Relaxed structures from a DFT study of randomly placed Al atoms on Ru sites in Ru2Al3 (I4/mmm); 12.0 per 100 lattice sites, or 30% of the Ru sites

They can include metastable forms, forms that only their symmetry keeps from distorting, and reference structures, such as a clean host or a free molecule. Many lattices were held, and may come from another functional. Learned potentials proposed many of the starting structures, and made any amorphous part.

A periodic cell (144 Al and 56 Ru atoms), relaxed in PBEsol with the lattice free:
200
Lattice="12.6994 -6.3339 0.0122 -6.2992 -12.5675 -0.0211 -0.0212 -0.0143 -14.1792" pbc="T T T"
Al -3.439 -12.534 -14.175
Al 3.16 -9.67 -14.166
Al 3.48 -6.762 -14.169
Al 6.518 -15.601 -14.12
Al -6.222 -12.458 -14.116
Al -0.01 -9.553 -14.125
Al -3.289 -9.358 -14.144
Al 9.351 -9.448 -14.065
Al -3.222 -6.472 -14.13
Al -0.243 -6.412 -14.148
Al 9.461 -6.183 -14.1
Al 6.337 -6.032 -14.116
Al 0.105 -3.176 -14.064
Ru 4.788 -17.272 -12.81
Al -1.549 -13.995 -12.812
Al 1.635 -14.041 -12.805
Ru -1.584 -11.099 -12.791
Al 5.159 -8.228 -12.767
Ru 7.749 -7.902 -12.77
Ru 11.035 -7.857 -12.836
Ru 1.548 -7.819 -12.807
Al 1.702 -5.084 -12.759
Ru -1.614 -4.687 -12.786
Al 4.486 -4.606 -12.767
Ru 4.798 -14.145 -12.688
Ru 1.649 -11.095 -12.69
Ru 4.827 -10.985 -12.653
Ru -4.782 -10.942 -12.671
Ru -1.581 -7.953 -12.672
Ru 7.973 -14.173 -12.575
Ru 8.047 -11.118 -12.593
Ru 7.947 -4.694 -12.643
Ru 1.429 -1.483 -12.626
Al 3.278 -15.691 -11.471
Al 0.085 -9.529 -11.467
Al 9.507 -6.343 -11.461
Al -0.035 -3.191 -11.468
Al 6.273 -18.819 -11.418
Al 6.306 -15.76 -11.405
Al 0.067 -15.736 -11.391
Al 3.269 -12.601 -11.401
Al 6.391 -12.599 -11.432
Al -3.223 -12.463 -11.393
Al -0.001 -12.462 -11.352
Al -3.166 -9.503 -11.432
Al 3.132 -9.5 -11.425
Al 9.491 -9.299 -11.41
Al 3.443 -6.686 -11.395
Al -3.054 -6.342 -11.417
Al -0.161 -6.31 -11.399
Al 6.344 -6.176 -11.393
Al 2.923 -2.967 -11.379
Al 6.515 -9.762 -11.242
Al -1.502 -8.116 -9.989
Al 1.749 -4.972 -9.978
Al 4.513 -4.586 -9.982
Al 7.891 -14.304 -9.909
Al 1.54 -14.142 -9.862
Al 4.891 -14.061 -9.863
Al -4.78 -10.961 -9.868
Al 1.639 -7.921 -9.896
Al 7.68 -7.853 -9.867
Al 8.075 -4.607 -9.855
Al 1.51 -1.381 -9.892
Al 4.772 -17.302 -9.844
Al -1.628 -14.12 -9.844
Al 1.636 -11.074 -9.835
Al 4.655 -11.075 -9.839
Al -1.585 -10.99 -9.823
Al 8.224 -11.038 -9.813
Al 4.884 -8.088 -9.752
Al 11.207 -7.957 -9.833
Al -1.685 -4.48 -9.823
Ru 6.22 -3.253 -8.687
Ru 2.971 -3.132 -8.651
Ru 6.341 -18.848 -8.614
Ru 6.323 -15.769 -8.598
Ru -0.032 -12.597 -8.635
Ru -3.175 -12.546 -8.617
Ru 3.181 -9.499 -8.584
Ru -3.165 -9.406 -8.63
Ru 0.084 -9.432 -8.614
Ru 3.313 -6.374 -8.631
Ru 3.107 -12.727 -8.51
Ru 6.356 -9.757 -8.5
Ru 9.34 -9.142 -8.506
Al -3.006 -6.592 -8.476
Al -0.077 -6.34 -8.538
Al 6.105 -6.002 -8.497
Al 3.326 -15.502 -8.356
Al 6.453 -12.441 -8.442
Al 9.529 -6.461 -8.399
Al 0.316 -3.245 -8.448
Al 1.218 -14.239 -7.161
Al 7.476 -7.798 -7.15
Al -1.64 -14.125 -7.095
Al -1.571 -11.096 -7.086
Al 4.484 -11.085 -7.092
Al 8.266 -11.08 -7.106
Al -4.705 -11.014 -7.101
Al 1.505 -10.991 -7.119
Al 1.722 -8 -7.066
Al 4.663 -7.955 -7.06
Al 11.371 -7.868 -7.075
Al -1.759 -4.36 -7.14
Al 4.967 -17.309 -7.025
Al 7.962 -14.436 -7.037
Al 5.065 -14.148 -7.014
Al -1.502 -8.278 -7.024
Al 1.87 -4.853 -7.021
Al 7.865 -4.579 -6.99
Al 4.585 -4.511 -7.033
Al 1.673 -1.401 -7.04
Al 2.982 -12.91 -5.818
Al 6.378 -9.816 -5.759
Al 9.321 -9.014 -5.814
Ru -2.901 -6.432 -5.804
Al -0.198 -6.157 -5.8
Ru 3.189 -15.631 -5.675
Ru 6.579 -12.512 -5.675
Ru 6.255 -6.134 -5.692
Ru 0.112 -3.238 -5.709
Ru 6.392 -18.885 -5.564
Ru 6.402 -15.752 -5.552
Ru -3.15 -12.582 -5.552
Ru 0.061 -12.619 -5.554
Ru -3.13 -9.508 -5.573
Ru 9.492 -6.365 -5.643
Ru 6.253 -3.148 -5.557
Ru 0.077 -9.541 -5.536
Ru 3.215 -9.461 -5.515
Ru 3.244 -6.36 -5.55
Ru 3.13 -3.088 -5.549
Al 4.744 -17.254 -4.417
Al 8.058 -14.149 -4.398
Al 4.666 -11.265 -4.361
Al 8.31 -11.235 -4.37
Al -1.58 -11.082 -4.354
Al 4.915 -7.948 -4.411
Al 11.223 -7.925 -4.359
Al 1.534 -7.826 -4.391
Al -1.72 -4.472 -4.447
Al 1.462 -14.284 -4.254
Al 4.871 -14.162 -4.32
Al -1.554 -14.104 -4.319
Al 1.651 -11.099 -4.325
Al -4.702 -11.004 -4.329
Al -1.507 -8.052 -4.309
Al 7.653 -7.66 -4.35
Al 1.685 -4.797 -4.332
Al 7.921 -4.7 -4.304
Al 4.634 -4.639 -4.342
Al 1.527 -1.576 -4.323
Al 6.4 -18.807 -2.862
Al 6.504 -15.647 -2.874
Al 6.617 -9.751 -2.944
Al 3.209 -9.541 -2.921
Al 3.182 -15.661 -2.811
Al -3.231 -12.647 -2.78
Al 0.064 -12.59 -2.757
Al 6.466 -12.613 -2.799
Al 0.041 -9.618 -2.82
Al -3.217 -9.414 -2.824
Al 9.371 -9.235 -2.795
Al -2.991 -6.466 -2.799
Al 3.369 -6.509 -2.836
Al 9.609 -6.259 -2.821
Al -0.145 -6.225 -2.777
Al 6.143 -6.042 -2.755
Al 0.105 -3.283 -2.814
Al 3.238 -12.698 -2.699
Al 6.218 -3.187 -2.67
Al 3.165 -2.991 -2.741
Ru 8.239 -11.152 -1.572
Ru -4.78 -10.951 -1.556
Ru 1.755 -11.039 -1.562
Ru 4.91 -10.96 -1.572
Ru 4.863 -14.224 -1.533
Ru 8.014 -14.176 -1.525
Al 5.035 -8.243 -1.532
Ru -1.498 -8.021 -1.536
Ru 7.964 -4.793 -1.527
Ru 1.383 -1.544 -1.493
Al 4.927 -17.126 -1.403
Ru 1.625 -14.179 -1.427
Al -1.721 -11.022 -1.38
Al 1.492 -7.923 -1.409
Al 7.789 -7.66 -1.36
Al 1.797 -4.917 -1.374
Ru -1.539 -14.095 -1.34
Al 11.22 -7.918 -1.349
Ru 4.448 -4.692 -1.258
Al -1.76 -4.586 -1.337
Al 0.145 -15.77 -0.073
Al 3.429 -12.517 -0.059
Al 0.175 -12.414 -0.114
Al 3.211 -15.681 -0.011
Al 6.451 -12.674 -0.018
Al 6.655 -9.895 -0.028
Al 2.958 -2.871 -0.011

A periodic cell (144 Al and 56 Ru atoms), relaxed in PBEsol with the lattice free:
200
Lattice="-12.6337 -0.021 0.0016 -0.0019 0.0095 14.3321 0.0261 15.5885 0.0103" pbc="T T T"
Al -3.001 5.929 0.032
Al -6.457 9.3 0.045
Al -2.979 9.645 0.013
Al -2.958 12.506 0.049
Al -6.326 0 0.119
Al -9.259 3.209 0.107
Al -6.161 3.226 0.05
Al -0.102 9.533 0.055
Al -6.544 12.517 0.109
Al -9.347 12.555 0.053
Al -0.08 12.632 0.068
Al -9.428 15.44 0.094
Al -1.756 1.337 1.385
Al -11.318 4.391 1.403
Al -8.035 7.602 1.369
Ru -1.562 7.821 1.352
Al -11.105 7.867 1.353
Al -4.495 7.866 1.355
Ru -11.033 10.809 1.439
Ru -4.741 10.79 1.403
Ru -4.76 13.97 1.381
Ru -4.711 1.546 1.518
Ru -10.975 1.645 1.479
Ru -7.85 1.6 1.463
Ru -4.667 4.744 1.544
Ru -1.515 10.978 1.549
Ru -10.992 13.995 1.548
Ru -1.505 4.652 1.589
Ru -7.815 4.795 1.564
Ru -7.847 10.891 1.56
Ru -7.867 14.043 1.593
Ru -1.588 14.111 1.582
Al -6.233 12.423 2.737
Al -3.219 12.449 2.734
Al -12.515 -0.015 2.787
Al -6.338 0.013 2.81
Al -9.425 0.055 2.751
Al -3.156 3.121 2.788
Al -9.359 3.17 2.809
Al -6.273 3.172 2.753
Al -9.679 6.08 2.774
Al -6.175 6.318 2.786
Al -6.384 9.193 2.805
Al -9.453 9.38 2.815
Al -3.015 9.472 2.839
Al -9.44 12.382 2.801
Al -12.595 12.511 2.784
Al -3.337 15.452 2.786
Al -0.182 2.862 2.854
Al -3.036 6.22 2.855
Al -0.086 6.301 2.854
Al -0.048 9.402 2.881
Al -4.818 1.631 4.279
Al -10.9 1.658 4.323
Al -4.639 4.663 4.328
Al -7.789 4.777 4.32
Al -4.572 7.893 4.349
Al -4.846 10.772 4.307
Al -7.752 10.921 4.31
Al -10.901 13.929 4.322
Al -7.8 13.919 4.328
Al -1.643 14.031 4.34
Al -1.694 1.436 4.388
Al -7.812 1.662 4.358
Al -11.227 4.591 4.408
Al -1.556 4.643 4.416
Al -8.025 7.639 4.437
Al -11.131 10.938 4.407
Al -1.498 11.024 4.407
Al -4.83 13.953 4.368
Al -11.071 7.797 4.465
Al -1.594 7.826 4.472
Ru -3.186 3.035 5.615
Ru -0.027 2.952 5.647
Ru -6.268 3.18 5.611
Ru -6.37 9.227 5.641
Ru -3.167 9.482 5.644
Ru -9.397 12.31 5.607
Ru -6.284 15.577 5.618
Ru -9.418 3.301 5.68
Ru -3.166 6.244 5.663
Ru -0.034 9.416 5.68
Ru -6.24 12.398 5.663
Al -12.508 15.555 5.699
Al -9.325 -0.003 5.789
Al -3.391 0.05 5.807
Ru -0.009 6.271 5.771
Al -6.065 6.367 5.758
Al -9.346 9.451 5.83
Al -3.326 12.317 5.822
Ru -12.576 12.623 5.755
Al -9.607 6.048 5.958
Al -7.706 1.636 7.14
Al -1.712 4.541 7.128
Al -7.542 4.726 7.135
Al -1.701 7.943 7.135
Al -1.681 14.036 7.143
Al -4.881 1.707 7.219
Al -1.685 1.691 7.221
Al -10.897 1.77 7.172
Al -11.373 4.519 7.182
Al -4.605 4.606 7.219
Al -11.158 7.915 7.215
Al -4.572 7.904 7.249
Al -4.883 10.752 7.238
Al -1.581 10.779 7.206
Al -11.056 10.906 7.192
Al -10.79 13.77 7.161
Al -7.768 13.863 7.201
Al -7.797 7.803 7.288
Al -7.721 10.963 7.259
Al -4.942 13.994 7.264
Al -9.291 3.449 8.435
Ru -3.232 0.011 8.486
Al -0.208 6.282 8.513
Ru -9.527 15.507 8.476
Al -12.487 0.096 8.618
Ru -9.397 6.108 8.631
Ru -6.217 6.266 8.616
Ru -9.451 9.329 8.59
Ru -3.091 12.467 8.615
Al -0.085 12.507 8.595
Ru -6.362 0.016 8.672
Ru -0.059 2.945 8.737
Ru -3.196 3.085 8.711
Ru -6.327 3.158 8.732
Ru -3.02 6.236 8.722
Ru -3.137 9.391 8.739
Ru -9.376 12.408 8.703
Ru -6.296 9.297 8.752
Ru -12.609 9.376 8.752
Ru -6.272 12.452 8.768
Al -7.965 1.547 9.845
Al -4.762 1.526 9.939
Al -10.796 1.692 9.879
Al -11.167 4.651 9.911
Al -10.965 7.723 9.9
Al -7.952 7.728 9.932
Al -10.949 10.919 9.915
Al -4.729 10.936 9.933
Al -4.672 14.048 9.893
Al -7.931 14.111 9.912
Al -1.722 1.5 9.998
Al -1.589 4.508 9.967
Al -4.712 4.731 9.961
Al -7.713 4.789 9.994
Al -4.663 7.756 9.951
Al -1.614 7.9 10.002
Al -7.844 10.844 9.969
Al -1.578 10.896 10.015
Al -10.882 13.975 10.021
Al -1.709 14.173 9.965
Al -6.338 0.007 11.428
Al -3.006 6.093 11.438
Al -12.5 9.367 11.437
Al -6.412 12.568 11.407
Al -0.039 2.993 11.48
Al -3.237 3.061 11.545
Al -6.237 3.161 11.478
Al -9.474 6.065 11.475
Al -6.375 9.181 11.494
Al -9.414 9.43 11.534
Al -3.215 9.534 11.538
Al -9.312 12.468 11.54
Al -3.106 12.475 11.544
Al -0.054 12.633 11.481
Al -12.618 -0.008 11.56
Al -3.247 0.018 11.592
Al -9.501 0.055 11.606
Al -9.416 3.143 11.578
Al -0.004 6.146 11.559
Al -6.343 6.319 11.567
Ru -4.838 1.539 12.8
Ru -1.572 4.544 12.778
Ru -7.844 4.65 12.789
Ru -4.7 4.792 12.785
Ru -7.694 10.908 12.793
Ru -1.419 10.93 12.763
Ru -11 13.954 12.789
Ru -7.853 14.099 12.807
Ru -1.596 14.056 12.808
Ru -1.64 1.478 12.871
Ru -11.097 4.533 12.928
Al -10.937 7.741 12.907
Al -4.532 7.688 12.875
Al -1.613 7.878 12.908
Al -11.126 11.101 12.934
Al -4.857 13.979 12.948
Al -7.764 1.58 12.988
Ru -8.119 7.765 12.952
Al -4.937 10.987 12.962
Al -11.026 1.673 13.115
Al -0.301 3.023 14.318
Al -3.267 3.133 14.283
Al -9.462 5.94 14.278
Al -6.3 6.094 14.292
Al -0.161 6.072 14.282
Al -9.311 9.618 14.301
Al -12.591 15.427 14.336
Al -3.25 15.534 14.282

A periodic cell (144 Al and 56 Ru atoms), relaxed in PBEsol with the lattice free:
200
Lattice="12.5245 -6.3594 0.0319 -6.1939 -12.5812 0.0018 -0.0152 -3.1357 -14.3493" pbc="T T T"
Al 0.164 -18.92 -14.316
Al 3 -15.857 -14.279
Al -6.064 -15.583 -14.332
Al -2.924 -12.619 -14.27
Al 0.058 -12.579 -14.326
Al 3.092 -12.548 -14.306
Al 0.177 -9.614 -14.255
Al 3.059 -9.557 -14.282
Al 6.366 -9.563 -14.268
Al -2.983 -9.515 -14.29
Al 0.101 -6.327 -14.234
Al -1.568 -17.276 -13.137
Al 7.688 -14.363 -13.034
Al 4.662 -20.327 -12.93
Ru 7.852 -17.303 -12.851
Ru 4.779 -14.208 -12.944
Ru 10.911 -11.169 -12.902
Al 8.032 -11.088 -12.921
Ru -1.478 -7.936 -12.892
Ru 4.721 -7.923 -12.88
Ru 1.639 -4.699 -12.933
Ru 4.667 -17.445 -12.804
Ru 1.51 -17.301 -12.766
Ru 1.612 -14.178 -12.812
Ru -4.651 -14.109 -12.794
Ru -1.512 -14.135 -12.767
Ru 1.604 -11.065 -12.76
Ru 4.744 -11.08 -12.831
Ru -1.495 -11.018 -12.803
Ru 1.633 -7.917 -12.799
Ru 7.823 -7.921 -12.757
Al -0.041 -3.168 -11.674
Al 6.083 -15.825 -11.553
Al -3.06 -15.711 -11.576
Al -0.008 -15.688 -11.561
Al 3.2 -15.733 -11.571
Al 9.444 -12.797 -11.576
Al 3.183 -12.651 -11.591
Al 0.071 -12.613 -11.564
Al 6.29 -12.647 -11.553
Al -3.128 -12.499 -11.589
Al -3.046 -9.501 -11.557
Al 3.235 -9.546 -11.561
Al 6.208 -9.467 -11.572
Al 0.03 -6.329 -11.625
Al 3.096 -6.259 -11.585
Al 6.227 -6.342 -11.588
Al 3.032 -18.853 -11.469
Al 6.335 -18.857 -11.521
Al 0.068 -9.454 -11.538
Al 9.572 -9.52 -11.501
Al 7.69 -17.167 -10.072
Al -4.765 -14.151 -10.081
Al 7.937 -8.13 -10.052
Al 1.732 -8.022 -10.085
Al 1.492 -4.677 -10.053
Al 1.584 -17.188 -10.033
Al 1.677 -14.144 -10.024
Al -1.629 -13.977 -10.014
Al 4.721 -11.19 -10.026
Al 1.605 -11.067 -9.951
Al 11.117 -11.116 -9.978
Al -1.389 -11.018 -9.975
Al 7.778 -10.987 -9.953
Al -1.613 -7.961 -10.003
Al 4.612 -7.75 -10.035
Al 4.662 -17.405 -9.937
Al 7.815 -14.298 -9.945
Al 4.717 -14.166 -9.944
Al 10.986 -7.891 -9.881
Al 4.729 -4.838 -9.898
Ru 3.006 -18.946 -8.706
Ru 6.35 -18.864 -8.691
Ru 3.161 -15.763 -8.715
Ru 6.21 -15.754 -8.703
Ru 3.159 -12.626 -8.688
Ru 6.343 -12.643 -8.697
Al -3.339 -12.303 -8.695
Ru -3.14 -9.588 -8.717
Ru 9.533 -9.619 -8.718
Ru 3.343 -9.491 -8.727
Ru 0.07 -9.346 -8.705
Ru 2.937 -6.285 -8.708
Al -3.111 -15.749 -8.556
Al 6.06 -9.44 -8.569
Al 0.166 -6.523 -8.636
Al 6.517 -6.465 -8.56
Ru 0.085 -3.085 -8.592
Al -0.029 -15.546 -8.541
Ru 0.05 -12.74 -8.51
Al 9.319 -12.619 -8.54
Al 1.894 -14.211 -7.179
Al -4.715 -14.035 -7.171
Al -1.4 -10.851 -7.216
Al 1.743 -10.921 -7.22
Al 1.787 -8.14 -7.169
Al 4.441 -7.699 -7.156
Al 10.888 -7.678 -7.209
Al 4.602 -4.956 -7.155
Al -1.503 -4.761 -7.232
Al 4.72 -17.315 -7.141
Al 1.848 -17.201 -7.137
Al 7.561 -17.104 -7.145
Al 7.724 -14.291 -7.119
Al 4.741 -14.207 -7.144
Al -1.858 -13.816 -7.126
Al 4.619 -11.313 -7.148
Al 7.822 -11.023 -7.094
Al 8.158 -8.214 -7.146
Al -1.694 -8.088 -7.144
Al 1.537 -4.704 -7.117
Al -0.175 -15.617 -5.763
Ru 9.44 -12.677 -5.792
Al 0.223 -12.614 -5.786
Al -0.175 -3.016 -5.821
Al 6.072 -9.453 -5.685
Ru 0.07 -9.371 -5.651
Al 0.161 -6.527 -5.706
Al 6.558 -6.49 -5.724
Ru 3.338 -3.188 -5.743
Ru 6.419 -18.881 -5.583
Ru 3.202 -15.77 -5.592
Ru 6.226 -15.712 -5.577
Ru 3.058 -12.609 -5.582
Ru 6.299 -12.588 -5.629
Al -3.335 -12.203 -5.645
Ru 9.651 -9.564 -5.613
Ru -3.139 -9.549 -5.622
Ru 3.348 -9.462 -5.626
Ru 2.924 -6.278 -5.605
Ru 9.239 -6.341 -5.608
Al 4.744 -17.379 -4.355
Al -4.569 -14.22 -4.4
Al 7.886 -14.201 -4.426
Al -1.634 -7.882 -4.357
Al -1.495 -4.903 -4.414
Al 4.75 -4.909 -4.405
Al 1.549 -17.172 -4.293
Al 1.635 -14.302 -4.291
Al 4.686 -14.125 -4.323
Al -1.712 -13.954 -4.305
Al 4.698 -11.191 -4.301
Al 7.871 -11.074 -4.344
Al -1.371 -10.95 -4.344
Al 1.672 -10.903 -4.295
Al 8.06 -8.181 -4.268
Al 1.735 -8.069 -4.288
Al 10.908 -7.749 -4.332
Al 1.502 -4.528 -4.317
Al 7.662 -17.105 -4.164
Al 4.606 -7.72 -4.249
Al 3.021 -12.659 -2.796
Al 6.395 -12.733 -2.782
Al -2.973 -9.492 -2.835
Al 0.127 -6.455 -2.845
Al 6.499 -6.523 -2.811
Al 2.977 -6.238 -2.791
Al 9.29 -6.211 -2.811
Al 3.34 -3.318 -2.8
Al 6.432 -18.923 -2.729
Al 3.21 -15.801 -2.743
Al 6.115 -15.691 -2.724
Al -0.087 -15.642 -2.723
Al 0.033 -12.573 -2.707
Al 9.377 -12.611 -2.731
Al -3.115 -12.391 -2.738
Al 9.532 -9.708 -2.716
Al 3.307 -9.476 -2.694
Al 6.248 -9.452 -2.728
Al 0.047 -9.403 -2.745
Al -0.062 -2.966 -2.729
Ru 1.428 -4.654 -1.567
Ru 1.526 -14.181 -1.507
Ru 4.612 -14.139 -1.512
Ru -1.663 -14.048 -1.456
Ru -1.491 -10.954 -1.49
Ru 1.648 -10.994 -1.526
Ru -4.668 -10.78 -1.525
Ru 1.627 -7.907 -1.507
Ru -1.552 -7.821 -1.538
Ru 4.717 -7.703 -1.543
Ru 7.731 -4.735 -1.524
Ru 4.759 -17.41 -1.398
Al 8.018 -14.332 -1.353
Ru 7.723 -11.052 -1.414
Ru 8.024 -7.977 -1.409
Al 4.889 -5.001 -1.386
Al -1.297 -4.897 -1.364
Al 4.727 -11.253 -1.344
Al 10.816 -7.763 -1.263
Al 1.819 -1.69 -1.333
Al 6.153 -9.343 -0.074
Al 6.284 -15.738 0.023
Al 3.025 -15.646 -0.02
Al 6.193 -12.897 0.015
Al 0.125 -12.453 -0.021
Al -3.091 -12.296 -0.001
Al 9.463 -9.746 0.012
Al 9.254 -6.104 -0.006
Al 3.172 -3.46 0.003

A periodic cell (120 Al and 80 Ru atoms), relaxed in PBEsol with the lattice free:
200
Lattice="12.3115 -6.1522 -0.0013 -6.1553 -12.3034 0.0007 0.0016 0.0001 -14.2384" pbc="T T T"
Ru 4.618 -16.917 -12.732
Ru -1.538 -13.842 -12.731
Ru 1.54 -13.841 -12.731
Ru 4.618 -13.841 -12.732
Ru 7.696 -13.842 -12.732
Ru -4.616 -10.765 -12.731
Ru -1.538 -10.766 -12.731
Ru 1.54 -10.766 -12.731
Ru 4.618 -10.766 -12.732
Ru 7.696 -10.766 -12.732
Ru -1.538 -7.69 -12.731
Ru 1.54 -7.69 -12.731
Ru 4.618 -7.69 -12.732
Ru 7.696 -7.69 -12.732
Ru 10.774 -7.69 -12.732
Ru -1.538 -4.614 -12.731
Ru 1.54 -4.614 -12.731
Ru 4.618 -4.614 -12.732
Ru 7.696 -4.614 -12.732
Ru 1.54 -1.538 -12.731
Al 3.079 -15.379 -11.479
Al 6.157 -15.379 -11.479
Al -3.077 -12.303 -11.478
Al 0.001 -12.303 -11.478
Al 3.079 -12.303 -11.479
Al 6.157 -12.303 -11.479
Al -3.076 -9.227 -11.478
Al 0.001 -9.227 -11.478
Al 3.079 -9.228 -11.479
Al 6.157 -9.227 -11.479
Al 9.235 -9.227 -11.479
Al -3.076 -6.151 -11.478
Al 0.001 -6.152 -11.478
Al 3.079 -6.152 -11.478
Al 6.157 -6.152 -11.479
Al 9.235 -6.151 -11.479
Al 0.002 -3.075 -11.478
Al 3.079 -3.076 -11.478
Al 6.156 -3.076 -11.479
Al 0.001 0.001 -11.478
Al 4.618 -16.916 -9.88
Al -1.538 -13.841 -9.88
Al 1.54 -13.841 -9.88
Al 4.618 -13.841 -9.881
Al 7.696 -13.841 -9.881
Al -4.615 -10.764 -9.879
Al -1.538 -10.765 -9.88
Al 1.54 -10.765 -9.88
Al 4.618 -10.765 -9.881
Al 7.696 -10.765 -9.881
Al -1.537 -7.689 -9.88
Al 1.54 -7.69 -9.88
Al 4.618 -7.69 -9.88
Al 7.696 -7.689 -9.881
Al 10.774 -7.69 -9.881
Al -1.537 -4.613 -9.88
Al 1.54 -4.614 -9.88
Al 4.618 -4.614 -9.88
Al 7.696 -4.613 -9.881
Al 1.54 -1.537 -9.88
Ru 3.08 -15.379 -8.627
Ru 6.158 -15.379 -8.627
Ru -3.076 -12.304 -8.626
Ru 0.001 -12.304 -8.626
Ru 3.079 -12.304 -8.627
Ru 6.158 -12.304 -8.627
Ru -3.076 -9.228 -8.626
Ru 0.002 -9.228 -8.626
Ru 3.08 -9.228 -8.626
Ru 6.158 -9.228 -8.627
Ru 9.235 -9.228 -8.627
Ru -3.076 -6.152 -8.626
Ru 0.002 -6.152 -8.626
Ru 3.08 -6.153 -8.626
Ru 6.157 -6.152 -8.627
Ru 9.235 -6.152 -8.627
Ru 0.002 -3.076 -8.626
Ru 3.079 -3.076 -8.626
Ru 6.157 -3.076 -8.627
Ru 0.001 0 -8.626
Al 4.618 -16.917 -7.12
Al -1.538 -13.842 -7.119
Al 1.54 -13.842 -7.119
Al 4.618 -13.841 -7.12
Al 7.696 -13.842 -7.12
Al -4.615 -10.765 -7.119
Al -1.538 -10.766 -7.119
Al 1.54 -10.766 -7.119
Al 4.618 -10.766 -7.12
Al 7.696 -10.766 -7.12
Al -1.538 -7.69 -7.119
Al 1.54 -7.69 -7.119
Al 4.618 -7.69 -7.12
Al 7.696 -7.69 -7.12
Al 10.774 -7.69 -7.12
Al -1.538 -4.614 -7.119
Al 1.54 -4.614 -7.119
Al 4.618 -4.614 -7.12
Al 7.696 -4.614 -7.12
Al 1.54 -1.538 -7.119
Ru 3.079 -15.38 -5.612
Ru 6.156 -15.38 -5.612
Ru -3.078 -12.304 -5.611
Ru 0 -12.304 -5.611
Ru 3.078 -12.304 -5.612
Ru 6.156 -12.304 -5.612
Ru -3.078 -9.228 -5.611
Ru 0 -9.228 -5.611
Ru 3.078 -9.228 -5.612
Ru 6.156 -9.228 -5.612
Ru 9.234 -9.228 -5.613
Ru -3.077 -6.152 -5.611
Ru 0 -6.152 -5.611
Ru 3.078 -6.152 -5.612
Ru 6.156 -6.152 -5.612
Ru 9.234 -6.152 -5.613
Ru 0 -3.076 -5.611
Ru 3.078 -3.077 -5.612
Ru 6.156 -3.077 -5.612
Ru 0 0 -5.611
Al 4.618 -16.917 -4.36
Al -1.538 -13.842 -4.359
Al 1.54 -13.842 -4.359
Al 4.617 -13.841 -4.36
Al 7.695 -13.841 -4.36
Al -4.616 -10.765 -4.359
Al -1.539 -10.766 -4.359
Al 1.539 -10.766 -4.359
Al 4.617 -10.765 -4.36
Al 7.695 -10.765 -4.36
Al -1.539 -7.69 -4.359
Al 1.539 -7.69 -4.359
Al 4.617 -7.69 -4.36
Al 7.695 -7.69 -4.36
Al 10.773 -7.69 -4.36
Al -1.538 -4.614 -4.359
Al 1.539 -4.614 -4.359
Al 4.617 -4.614 -4.36
Al 7.695 -4.614 -4.36
Al 1.539 -1.538 -4.359
Al 3.079 -15.379 -2.761
Al 6.157 -15.379 -2.762
Al -3.077 -12.304 -2.76
Al 0.001 -12.304 -2.761
Al 3.078 -12.303 -2.761
Al 6.156 -12.303 -2.761
Al -3.077 -9.227 -2.76
Al 0 -9.228 -2.761
Al 3.078 -9.227 -2.761
Al 6.156 -9.227 -2.761
Al 9.234 -9.228 -2.762
Al -3.077 -6.151 -2.76
Al 0 -6.152 -2.761
Al 3.078 -6.152 -2.761
Al 6.156 -6.152 -2.761
Al 9.234 -6.152 -2.762
Al 0 -3.076 -2.76
Al 3.078 -3.076 -2.761
Al 6.156 -3.076 -2.761
Al 0 0 -2.761
Ru 4.618 -16.918 -1.507
Ru -1.538 -13.842 -1.506
Ru 1.54 -13.842 -1.507
Ru 4.618 -13.842 -1.507
Ru 7.696 -13.842 -1.508
Ru -4.616 -10.766 -1.506
Ru -1.538 -10.766 -1.507
Ru 1.54 -10.766 -1.507
Ru 4.618 -10.766 -1.507
Ru 7.696 -10.766 -1.508
Ru -1.538 -7.69 -1.507
Ru 1.539 -7.69 -1.507
Ru 4.618 -7.69 -1.507
Ru 7.696 -7.69 -1.507
Ru 10.773 -7.69 -1.508
Ru -1.538 -4.614 -1.506
Ru 1.539 -4.614 -1.507
Ru 4.617 -4.615 -1.507
Ru 7.695 -4.615 -1.507
Ru 1.539 -1.539 -1.507
Al 3.079 -15.379 0
Al 6.157 -15.38 -0.001
Al -3.077 -12.304 0
Al 0 -12.304 0
Al 3.078 -12.304 0
Al 6.157 -12.304 -0.001
Al -3.077 -9.228 0
Al 0 -9.228 0
Al 3.078 -9.228 0
Al 6.157 -9.228 -0.001
Al 9.235 -9.228 -0.001
Al -3.077 -6.152 0
Al 0 -6.152 0
Al 3.078 -6.152 0
Al 6.156 -6.152 -0.001
Al 9.234 -6.152 -0.001
Al 0 -3.076 0
Al 3.078 -3.076 0
Al 6.156 -3.076 0
Al 0 0 0
